Relaxed point defects in Y2WO6 (P2/c)

Each is one defect in a periodic cell, named by the atoms that it adds and removes. Nearby atoms may have rearranged, and its site needn't be the most stable one. Unless it was free, the lattice is the bulk crystal's, which may come from another functional.

Li in place of one Y atom (LiO48W8Y15, charge -2), loosely relaxed in r2SCAN:
72
Lattice="7.6215 -5.3386 0.0032 7.6215 5.3386 0.0032 -2.8408 0 11.0023" pbc="T T T"
O 6.5 -3.431 0.467
O 6.483 1.84 0.52
O 2.48 0.133 0.732
O 10.072 0.137 0.78
Y 5.123 -1.688 0.876
Y 5.167 3.68 0.876
O 10.696 -2.463 1.089
O 10.659 2.859 1.135
O 7.233 -0.772 1.229
O 7.256 4.603 1.236
W 8.993 -1.327 1.251
W 8.977 4.042 1.271
Li 7.255 -4.231 2.246
O 8.646 -2.738 2.493
O 12.197 -0.353 2.524
O 4.827 -0.176 2.491
O 8.559 2.574 2.502
Y 3.122 1.287 2.727
Y 6.915 0.954 2.751
Y 10.726 1.281 2.784
O 5.145 -2.697 2.982
O 1.562 -0.29 2.963
O 9.012 -0.196 3.002
O 5.271 2.553 2.999
W 4.841 -1.33 4.236
W 4.859 4.05 4.22
O 6.595 -0.761 4.272
O 6.568 4.548 4.271
O 3.121 -2.469 4.42
O 3.157 2.851 4.363
Y 8.704 -1.694 4.626
Y 8.673 3.701 4.62
O 3.736 0.125 4.71
O 11.362 0.151 4.77
O 7.373 1.842 4.98
O 7.313 -3.382 5.081
O 5.042 -1.853 6.028
O 4.991 3.502 6.056
O 1.037 -0.115 6.258
O 8.671 -0.143 6.271
Y 3.726 1.684 6.331
Y 3.718 -3.665 6.352
W 7.561 -4 6.746
O 9.274 -2.881 6.683
O 5.817 0.756 6.738
W 7.58 1.311 6.748
O 9.229 2.457 6.665
O 5.808 -4.577 6.788
O 7.166 -2.577 8.035
O 3.374 0.203 8.009
O 10.979 0.202 8.011
O 7.147 2.738 8.009
Y 5.497 -0.976 8.243
Y 5.495 4.352 8.246
Y 1.672 -1.263 8.25
Y 9.314 -1.272 8.26
O 3.828 -2.578 8.488
O 0 0.184 8.52
O 7.619 0.203 8.495
O 3.839 2.741 8.508
O 5.174 -4.578 9.743
W 3.421 -4.01 9.753
O 1.728 -2.873 9.843
O 5.182 0.748 9.757
W 3.422 1.309 9.753
O 1.762 2.455 9.857
Y 7.278 -3.67 10.148
O 2.321 -0.136 10.234
Y 7.264 1.684 10.165
O 9.934 -0.116 10.252
O 5.941 -1.854 10.472
O 5.961 3.495 10.462

Li in place of one Y atom (LiO48W8Y15), loosely relaxed in r2SCAN:
72
Lattice="7.6215 -5.3386 0.0032 7.6215 5.3386 0.0032 -2.8408 0 11.0023" pbc="T T T"
O 6.202 1.951 0.362
O 6.432 -3.571 0.535
O 2.428 0.137 0.748
O 10.107 0.144 0.76
Y 5.175 -1.715 0.899
Y 12.711 -1.536 0.973
O 10.663 2.898 1.149
O 10.712 -2.367 1.23
W 9.026 -1.347 1.161
O 7.256 -0.733 1.247
W 8.999 4.06 1.234
O 7.228 4.593 1.253
O 8.574 -2.734 2.487
O 4.811 -0.194 2.52
O 8.568 2.612 2.522
O 12.438 -0.137 2.593
Y 6.952 -4.356 2.745
Y 3.103 1.286 2.679
Y 6.941 0.959 2.789
Y 10.679 1.292 2.774
O 5.257 -2.731 3.016
O 1.405 -0.178 3.007
O 9.023 -0.151 3.011
O 5.313 2.637 3.023
W 4.826 -1.311 4.256
O 6.58 -0.737 4.314
O 3.202 2.875 4.326
W 4.856 4.032 4.303
O 6.599 4.612 4.336
O 3.156 -2.475 4.372
Y 8.737 -1.62 4.595
O 3.671 0.107 4.713
Y 8.706 3.704 4.662
O 11.346 0.116 4.782
O 7.337 -3.444 4.932
O 7.374 1.883 5.01
O 4.999 -1.853 6.031
O 5.016 3.482 6.079
O 8.67 -0.094 6.279
Y 3.712 1.641 6.31
Y 3.712 -3.69 6.383
O 0.898 -0.169 6.407
O 9.303 -2.869 6.543
W 7.566 -3.912 6.681
O 9.268 2.477 6.671
O 5.823 0.803 6.764
W 7.582 1.352 6.779
O 5.913 -4.639 6.976
O 7.151 -2.373 7.693
O 3.413 0.143 7.94
O 10.957 0.146 7.993
O 7.169 2.842 8.043
Y 9.192 -1.325 8.204
Y 5.5 -1.01 8.231
Y 1.739 -1.299 8.293
Y 5.326 4.257 8.318
O 3.831 -2.647 8.509
O 7.613 0.255 8.498
O 3.673 2.719 8.557
O 0.58 0.824 8.686
O 1.372 1.896 9.401
W 3.439 1.19 9.718
O 5.147 -4.659 9.763
W 3.427 -4.1 9.754
O 5.182 0.717 9.779
O 1.746 -2.934 9.873
O 2.483 -0.309 10.224
O 9.929 -0.25 10.191
Y 7.29 1.696 10.17
Li 7.012 -3.837 10.278
O 5.968 -1.893 10.462
O 5.89 3.442 10.484

Li in place of one Y atom (LiO48W8Y15, charge +2, atomic moments summing to 1.7 μB), loosely relaxed in r2SCAN:
72
Lattice="7.6215 -5.3386 0.0032 7.6215 5.3386 0.0032 -2.8408 0 11.0023" pbc="T T T"
O 6.462 -3.474 0.4
O 6.494 1.786 0.526
O 2.575 0.08 0.785
O 9.942 0.155 0.794
Y 5.057 -1.562 0.872
Y 5.131 3.644 0.854
O 7.382 -0.956 1.027
O 10.648 2.857 1.062
O 10.545 -2.331 1.193
W 8.993 4.078 1.219
O 7.225 4.661 1.154
W 9.05 -1.245 1.622
O 12.391 -0.188 2.495
O 4.865 -0.14 2.494
O 8.582 2.621 2.465
O 8.545 -2.761 2.709
Y 3.07 1.289 2.713
Y 10.767 1.359 2.73
Y 6.884 -4.39 2.81
Y 6.856 1.074 2.805
O 5.22 -2.703 2.924
O 1.37 -0.178 2.951
O 5.207 2.611 2.951
O 9.033 -0.191 3.146
O 3.157 -2.454 4.349
W 4.82 -1.305 4.252
O 6.584 -0.771 4.285
W 4.795 4.047 4.251
O 6.572 4.544 4.251
O 3.145 2.915 4.352
Y 8.691 3.712 4.637
O 3.714 0.133 4.673
O 11.379 0.182 4.717
Y 8.627 -1.743 4.829
O 7.27 -3.521 5.031
O 7.415 1.84 4.954
O 4.965 -1.854 6.019
O 5.012 3.509 6.026
O 1.038 -0.096 6.258
O 8.816 -0.069 6.337
Y 3.696 1.679 6.331
Y 3.673 -3.704 6.379
O 9.256 -2.903 6.674
O 5.827 0.77 6.651
W 7.599 1.319 6.742
O 9.248 2.491 6.663
O 5.727 -4.585 6.799
W 7.486 -4.013 6.827
O 7.137 -2.434 7.793
O 3.363 0.209 7.983
O 7.138 2.738 7.973
Y 5.457 -0.915 8.086
Y 1.624 -1.172 8.158
Y 5.535 4.294 8.187
Y 9.217 -1.343 8.318
O 11.131 0.213 8.316
O 7.559 0.215 8.461
O -0.075 0.251 8.486
O 3.848 2.716 8.494
O 3.803 -2.596 8.581
W 3.39 1.311 9.735
O 1.555 -2.831 9.789
O 5.14 0.634 9.753
W 10.647 1.431 9.765
O 1.777 2.435 9.908
O 5.746 -3.962 10.032
O 6.155 -2.808 10.127
Y 7.085 1.648 10.146
O 2.237 -0.134 10.178
Li 0.51 0.957 10.229
O 9.639 -0.051 10.296
O 5.912 3.587 10.416

Li in place of one Y atom (LiO48W8Y15, charge +4, atomic moments summing to 1.7 μB), loosely relaxed in r2SCAN:
72
Lattice="7.6215 -5.3386 0.0032 7.6215 5.3386 0.0032 -2.8408 0 11.0023" pbc="T T T"
O 3.531 2.124 0.238
O 3.043 0.905 0.382
O 6.365 1.975 0.536
O 6.501 -3.478 0.577
O 10.318 -0.151 0.817
Y 5.099 -1.714 0.9
Y 12.755 -1.448 0.922
W 8.824 -1.244 1.164
O 7.118 -0.672 1.234
O 10.591 2.911 1.236
O 7.164 4.595 1.243
W 8.81 3.78 1.331
O 8.978 -2.727 2.235
O 8.387 2.478 2.502
O 1.615 -0.268 2.61
O 4.768 -0.218 2.578
O 12.481 -0.126 2.606
Y 6.88 -4.326 2.745
Y 10.719 1.197 2.798
Y 6.783 0.925 2.891
Y 3.209 1.275 2.913
O 5.238 -2.761 3.037
O 8.915 -0.134 2.963
O 5.145 2.652 2.96
O 3.103 -2.541 4.348
W 4.782 -1.371 4.306
W 4.864 4.016 4.346
O 6.639 4.566 4.267
O 6.538 -0.803 4.361
O 3.184 2.84 4.443
Y 8.797 -1.517 4.698
Y 8.725 3.697 4.745
O 7.529 -3.457 4.842
O 3.555 0.042 4.775
O 11.272 0.032 4.758
O 7.358 1.905 5.007
O 4.938 -1.889 6.058
O 5.052 3.475 6.099
O 8.756 -0.003 6.328
O 1.002 -0.077 6.405
Y 3.638 1.632 6.424
Y 11.219 1.602 6.397
O 5.789 -4.526 6.621
W 7.49 -3.889 6.664
O 9.235 -2.795 6.664
O 5.789 0.78 6.719
O 9.208 2.572 6.667
W 7.526 1.365 6.79
O 7.086 -2.54 7.893
O 11.039 0.146 8.068
O 3.464 0.163 8.085
O 7.144 2.731 8.086
Y 5.492 -0.985 8.222
Y 9.234 -1.217 8.259
O 0.017 0.229 8.316
Y 5.487 4.37 8.296
Y 1.767 -1.282 8.355
O 3.832 -2.638 8.538
O 7.546 0.197 8.487
O 3.619 2.714 8.717
Li 6.747 -3.533 9.613
O 5.208 -4.629 9.822
W 3.493 -4.037 9.792
O 5.256 0.662 9.949
W 3.556 1.228 9.871
O 1.759 -2.844 9.95
O 1.355 2.373 10.022
O 9.885 -0.077 10.231
Y 7.393 1.613 10.168
O 2.369 -0.123 10.306
O 6.003 -1.907 10.505
O 6.001 3.481 10.505

Li in place of one Y atom (LiO48W8Y15, charge -1, atomic moments summing to 0.9 μB), loosely relaxed in r2SCAN:
72
Lattice="7.6215 -5.3386 0.0032 7.6215 5.3386 0.0032 -2.8408 0 11.0023" pbc="T T T"
O 6.592 -3.3 0.339
O 6.477 1.878 0.513
O 2.621 0.164 0.692
Y 5.198 -1.658 0.846
O 10.159 0.108 0.789
Y 5.111 3.64 0.813
O 10.695 -2.46 1.123
O 10.743 2.782 1.109
O 7.259 -0.711 1.218
W 1.625 -1.369 1.271
W 8.998 -1.325 1.255
O 13.822 -0.131 1.898
O 8.636 -2.7 2.5
O 4.829 -0.186 2.496
O 8.615 2.536 2.529
O 12.47 -0.24 2.559
Y 3.083 1.262 2.712
Y 6.944 0.985 2.752
Y 10.725 1.267 2.775
O 1.422 -0.281 2.851
Li 6.946 -3.986 2.965
O 5.212 -2.719 2.972
O 9.05 -0.198 2.999
O 5.257 2.573 3.018
W 4.866 -1.341 4.216
O 6.61 -0.752 4.261
O 3.147 -2.518 4.373
O 3.158 2.789 4.383
W 4.889 3.932 4.354
O 6.567 4.492 4.42
Y 8.721 -1.69 4.631
Y 8.699 3.695 4.593
O 11.367 0.047 4.688
O 3.674 0.057 4.679
O 7.349 -3.441 5.009
O 7.354 1.858 4.976
O 5.051 -1.872 5.997
O 4.978 3.388 6.121
O 1.095 -0.102 6.243
Y 3.716 -3.69 6.32
O 8.671 -0.127 6.256
Y 3.655 1.573 6.339
O 9.22 2.461 6.634
O 5.81 -4.613 6.718
W 7.562 -4.022 6.72
O 9.25 -2.873 6.661
O 5.811 0.732 6.719
W 7.565 1.308 6.734
O 11.009 0.165 7.943
O 7.143 -2.604 7.991
O 3.385 0.166 8.022
O 7.134 2.719 8.022
Y 1.668 -1.285 8.238
Y 9.33 -1.271 8.233
Y 5.496 -0.995 8.233
Y 5.482 4.36 8.24
O 3.824 -2.601 8.419
O -0.012 0.176 8.472
O 7.617 0.182 8.487
O 3.832 2.714 8.497
O 5.184 -4.61 9.719
W 3.434 -3.998 9.725
W 3.428 1.308 9.75
O 1.713 -2.896 9.816
O 5.186 0.745 9.766
O 1.747 2.445 9.831
Y 7.268 -3.675 10.123
Y 7.26 1.635 10.128
O 2.33 -0.135 10.22
O 9.992 -0.13 10.213
O 5.976 -1.832 10.467
O 5.874 3.545 10.555

Li in place of one Y atom (LiO48W8Y15, charge +1, atomic moments summing to 0.9 μB), loosely relaxed in r2SCAN:
72
Lattice="7.6215 -5.3386 0.0032 7.6215 5.3386 0.0032 -2.8408 0 11.0023" pbc="T T T"
O 6.184 1.94 0.377
O 6.462 -3.579 0.525
O 2.405 0.126 0.735
O 10.181 0.105 0.749
Y 5.19 -1.717 0.902
Y 12.68 -1.521 0.974
O 10.697 -2.444 1.119
O 10.671 2.896 1.137
W 9.027 -1.333 1.154
O 7.266 -0.707 1.228
W 8.987 4.04 1.222
O 7.22 4.573 1.238
O 8.593 -2.717 2.467
O 4.812 -0.191 2.514
O 8.579 2.619 2.532
O 12.448 -0.137 2.602
Y 6.954 -4.372 2.721
Y 3.103 1.279 2.663
Y 6.931 0.982 2.775
Y 10.694 1.298 2.767
O 5.265 -2.732 3.003
O 1.39 -0.167 2.996
O 9.03 -0.14 2.969
O 5.307 2.649 3.015
W 4.836 -1.309 4.242
O 6.586 -0.722 4.299
O 3.197 2.863 4.315
W 4.855 4.027 4.307
O 3.164 -2.477 4.368
O 6.596 4.622 4.366
Y 8.762 -1.579 4.566
Y 1.101 -1.606 4.662
O 3.654 0.087 4.708
O 11.324 0.099 4.774
O 7.314 -3.416 4.884
O 7.37 1.915 5.005
O 5.017 -1.86 6.018
O 4.987 3.469 6.091
O 8.667 -0.064 6.259
Y 3.694 1.621 6.295
Y 3.719 -3.693 6.36
O 9.289 -2.852 6.53
O 0.924 -0.098 6.491
W 7.537 -3.869 6.607
O 9.283 2.495 6.653
O 5.816 0.824 6.766
W 7.571 1.38 6.763
O 5.933 -4.651 6.984
O 7.166 -2.384 7.687
O 3.442 0.14 7.964
O 10.975 0.141 7.976
O 7.195 2.861 8.044
Y 9.199 -1.258 8.154
Y 5.521 -1.026 8.212
Y 1.799 -1.354 8.296
Y 5.316 4.228 8.313
O 3.842 -2.662 8.489
O 7.616 0.267 8.483
O 3.599 2.688 8.608
O 0.603 0.856 8.798
O 1.335 1.824 9.364
O 5.166 -4.676 9.745
W 3.441 -4.107 9.745
O 5.247 0.693 9.811
W 3.527 1.155 9.753
O 1.775 -2.945 9.877
O 2.515 -0.315 10.223
O 9.942 -0.256 10.166
Y 7.326 1.693 10.179
Li 6.714 -3.754 10.52
O 5.933 -1.884 10.452
O 5.881 3.407 10.477

Li in place of one Y atom (LiO48W8Y15, charge +3, atomic moments summing to 0.9 μB), loosely relaxed in r2SCAN:
72
Lattice="7.6215 -5.3386 0.0032 7.6215 5.3386 0.0032 -2.8408 0 11.0023" pbc="T T T"
O 6.548 -3.417 0.453
O 6.445 1.827 0.543
O 2.524 0.123 0.759
O 10.009 0.159 0.778
Y 5.106 -1.573 0.875
Y 5.102 3.678 0.884
O 7.411 -0.894 0.991
O 10.673 2.889 1.063
O 10.533 -2.337 1.168
W 9.009 4.086 1.185
O 7.231 4.625 1.156
W 9.068 -1.224 1.601
O 8.601 2.594 2.448
O 12.415 -0.17 2.513
O 4.845 -0.133 2.495
Y 6.914 -4.39 2.745
O 8.551 -2.729 2.688
Y 3.046 1.306 2.733
Y 10.804 1.368 2.721
Y 6.849 1.077 2.765
O 5.249 -2.687 2.927
O 1.384 -0.197 2.948
O 5.148 2.617 2.993
O 9.062 -0.178 3.131
W 4.846 -1.275 4.241
O 6.613 -0.73 4.234
W 4.814 4.061 4.276
O 6.583 4.538 4.259
O 3.218 -2.44 4.374
O 3.084 2.908 4.476
Y 8.706 3.593 4.527
O 3.756 0.153 4.709
O 11.387 0.186 4.73
Y 8.575 -1.711 4.792
O 7.361 -3.604 4.934
O 7.391 1.813 4.936
O 5.12 -1.842 6.017
O 5.042 3.531 6.045
O 1.119 -0.207 6.142
O 8.765 -0.102 6.34
Y 3.72 1.736 6.344
Y 3.758 -3.653 6.367
O 9.256 2.451 6.618
O 5.788 0.864 6.659
W -0.02 1.095 6.669
W 7.607 1.325 6.721
O 5.798 -4.587 6.77
O 8.796 -2.819 6.931
O 3.304 0.271 7.963
O 7.194 2.738 7.991
Y 5.341 -0.759 8.096
Y 1.684 -1.265 8.188
O 11.086 0.262 8.213
Y 5.538 4.321 8.235
Y 9.334 -1.177 8.407
O 0.042 0.23 8.403
O 7.504 0.16 8.441
O 3.772 2.785 8.445
O 3.789 -2.493 8.527
O 6.675 -2.644 8.803
O 5.359 -4.29 9.614
O 5.114 0.778 9.728
W 3.222 -3.886 9.779
O 1.683 -2.845 9.833
W 3.338 1.376 9.761
O 6.153 -3.213 9.906
O 1.761 2.502 9.914
Y 7.154 1.657 10.141
O 2.245 -0.099 10.185
Li 0.495 0.976 10.229
O 9.784 0.001 10.322
O 5.93 3.55 10.402
